Relaxed surfaces of AlAgBe2O4 (P-3m1)

Miller indices refer to the conventional cell with roughly a = 2.8 Å, c = 10.4 Å. A slab's termination, or an adsorbate's site, needn't be the most stable one. Unless it was free, the lattice is the bulk crystal's, which may come from another functional.

A (10-10) slab (5 Ag, 5 Al, 10 Be and 20 O atoms), relaxed in r2SCAN+rVV10:
40
Lattice="2.7853 0 0 0 10.4773 0 0 0 25.6566" pbc="T T F"
O 0 9.665 7.164
Be 0 8.166 7.497
Ag 1.393 5.32 7.863
O 1.393 7.512 7.909
Al 1.393 0.036 8.01
O 1.393 3.298 8.225
O 0 1.072 8.734
Be 0 2.788 8.837
O 1.393 9.554 9.602
Be 1.393 7.917 9.662
O 0 7.424 10.349
Al 0 0.088 10.416
Ag 0 5.255 10.355
O 0 3.133 10.549
O 1.393 1.018 11.227
Be 1.393 2.671 11.283
Be 0 7.874 11.991
O 0 9.516 11.999
O 1.393 7.383 12.738
Al 1.393 0 12.828
Ag 1.393 5.239 12.828
O 1.393 3.095 12.919
O 0 0.961 13.658
Be 0 2.603 13.666
Be 1.393 7.806 14.373
O 1.393 9.459 14.429
O 0 7.344 15.107
Al 0 10.389 15.241
O 0 3.053 15.307
Ag 0 5.223 15.301
Be 1.393 2.56 15.994
O 1.393 0.924 16.055
Be 0 7.689 16.819
O 0 9.405 16.923
O 1.393 7.179 17.432
Al 1.393 10.441 17.647
O 1.393 2.966 17.748
Ag 1.393 5.157 17.793
Be 0 2.311 18.16
O 0 0.813 18.493

A (11-20) slab (8 Ag, 8 Al, 16 Be and 32 O atoms), relaxed in r2SCAN+rVV10:
64
Lattice="4.8242 0 0 0 10.4773 0 0 0 24.1485" pbc="T T F"
O 1.451 0.979 7.139
Ag 0 5.239 7.096
O 3.373 9.499 7.139
O 4.807 3.182 7.315
O 0.018 7.295 7.315
Al 0 0 7.361
Be 1.332 2.496 7.511
Be 3.492 7.981 7.511
Al 2.412 0 8.474
Ag 2.412 5.239 8.467
O 3.979 1.009 8.584
Be 3.961 2.677 8.592
O 2.355 3.077 8.597
O 2.469 7.4 8.597
Be 0.864 7.8 8.592
O 0.846 9.468 8.584
Ag 0 5.239 9.939
Al 0 0 10.02
O 1.591 0.976 9.954
Be 1.567 2.619 10.025
O 4.785 3.097 10.018
O 0.039 7.38 10.018
Be 3.257 7.858 10.025
O 3.233 9.502 9.954
Al 2.412 0 11.351
O 4.012 0.983 11.387
Be 3.992 2.624 11.384
O 2.382 3.097 11.377
Ag 2.412 5.239 11.355
O 2.442 7.381 11.377
Be 0.832 7.853 11.384
O 0.812 9.494 11.387
Al 0 0 12.798
O 1.6 0.983 12.762
Be 1.58 2.624 12.765
O 4.795 3.097 12.771
Ag 0 5.239 12.794
O 0.03 7.381 12.771
Be 3.244 7.853 12.765
O 3.224 9.494 12.762
Al 2.412 0 14.128
Be 3.98 2.619 14.124
O 2.373 3.097 14.131
O 2.451 7.38 14.131
Be 0.845 7.858 14.124
O 4.003 0.976 14.195
Ag 2.412 5.239 14.209
O 0.821 9.502 14.195
O 1.566 1.009 15.565
Be 1.548 2.677 15.556
O 4.767 3.077 15.552
O 0.057 7.4 15.552
Be 3.276 7.8 15.556
O 3.258 9.468 15.565
Al 0 0 15.675
Ag 0 5.239 15.682
Be 3.744 2.496 16.637
Be 1.08 7.981 16.637
Al 2.412 0 16.787
O 2.394 3.182 16.834
O 2.43 7.295 16.834
O 3.864 0.979 17.009
O 0.961 9.499 17.009
Ag 2.412 5.239 17.053

A (10-11) slab (5 Ag, 5 Al, 10 Be and 20 O atoms), relaxed in r2SCAN+rVV10 with the first 15 atoms held:
40
Lattice="2.7853 0 0 1.3926 10.7514 0 0 0 26.545" pbc="T T F"
O 1.393 1.403 11.619
Be 2.785 6.214 11.901
O 1.393 9.908 11.927
Ag 1.393 3.482 12.097
Be 2.785 0.749 12.293
O 2.785 7.806 12.268
O 1.393 5.56 12.576
Al 1.393 8.587 13.273
O 2.785 0.862 13.969
Be 1.393 5.673 14.252
O 2.785 9.367 14.277
Ag 2.785 2.94 14.448
Be 1.393 0.208 14.644
O 1.393 7.265 14.618
O 2.785 5.019 14.926
Be 2.785 7.336 7.612
O 2.785 8.914 7.561
O 1.393 6.69 7.957
Al 1.393 9.546 8.531
O 2.785 2.02 9.381
O 2.785 10.471 9.474
Ag 2.785 4.027 9.64
Be 1.393 6.707 9.578
Be 1.393 1.364 9.887
O 1.393 8.342 9.96
O 2.785 6.063 10.238
Al 2.785 9.159 10.907
Al 2.785 8.015 15.605
O 1.393 0.336 16.342
Be 2.785 5.054 16.624
O 1.393 8.828 16.611
Ag 1.393 2.423 16.86
Be 1.393 10.441 16.933
O 2.785 6.7 17.05
O 1.393 4.438 17.173
Al 1.393 7.564 17.978
O 1.393 10.441 18.666
O 2.785 8.196 18.99
Be 2.785 9.736 18.955
Ag 2.785 2.006 19.228

A (10-12) slab (5 Ag, 5 Al, 10 Be and 20 O atoms), relaxed in r2SCAN+rVV10:
40
Lattice="2.7853 0 0 0 11.5346 0 0 0 26.8159" pbc="T T F"
Be 0 6.458 7.629
O 1.393 5.749 7.814
O 0 8.014 7.896
Ag 0 2.759 8.987
Al 1.393 8.426 8.99
Be 1.393 5.45 9.426
O 0 4.716 9.933
O 1.393 6.963 10.123
O 0 9.133 10.09
O 1.393 11.366 10.485
Be 0 10.625 10.856
Ag 1.393 1.746 11.17
Al 0 7.553 11.238
Be 0 4.463 11.576
O 1.393 3.672 12.061
O 0 5.946 12.267
O 1.393 8.085 12.373
O 0 10.306 12.581
Be 1.393 9.565 13.077
Ag 0 0.723 13.408
Al 1.393 6.49 13.408
Be 1.393 3.416 13.739
O 0 2.675 14.235
O 1.393 4.896 14.443
O 0 7.035 14.549
O 1.393 9.308 14.755
Be 0 8.518 15.24
Al 0 5.428 15.578
Ag 1.393 11.235 15.646
Be 0 2.356 15.96
O 1.393 1.615 16.331
O 0 3.847 16.726
O 1.393 6.018 16.693
O 0 8.264 16.883
Be 1.393 7.53 17.389
Al 1.393 4.554 17.826
Ag 0 10.222 17.829
O 0 4.967 18.92
O 1.393 7.232 19.002
Be 0 6.522 19.187
